Relaxed surfaces of Sc4GaS3 (I4/mmm)

Miller indices refer to the conventional cell with roughly a = 5.3 Å, c = 10.6 Å. A slab's termination, or an adsorbate's site, needn't be the most stable one. Unless it was free, the lattice is the bulk crystal's, which may come from another functional.

A (001) slab (3 Ga, 9 S and 12 Sc atoms), relaxed in r2SCAN with the first 8 atoms held:
24
Lattice="5.2917 0 0 0 5.2917 0 0 0 28.1454" pbc="T T F"
Ga 0 0 12.747
Sc 2.646 0 12.747
Sc 0 2.646 12.747
S 2.646 2.646 12.747
Sc 0 0 15.399
S 2.646 0 15.395
S 0 2.646 15.395
Sc 2.646 2.646 15.391
Ga 2.646 2.646 7.309
S 0 0 7.449
Sc 2.646 0 7.588
Sc 0 2.646 7.588
Sc 0 0 10.093
S 2.646 0 10.129
S 0 2.646 10.129
Sc 2.646 2.646 10.073
S 0 0 17.992
Ga 2.646 2.646 18.036
Sc 2.646 0 18.051
Sc 0 2.646 18.051
Sc 0 0 20.478
Sc 2.646 2.646 20.587
S 2.646 0 20.832
S 0 2.646 20.832
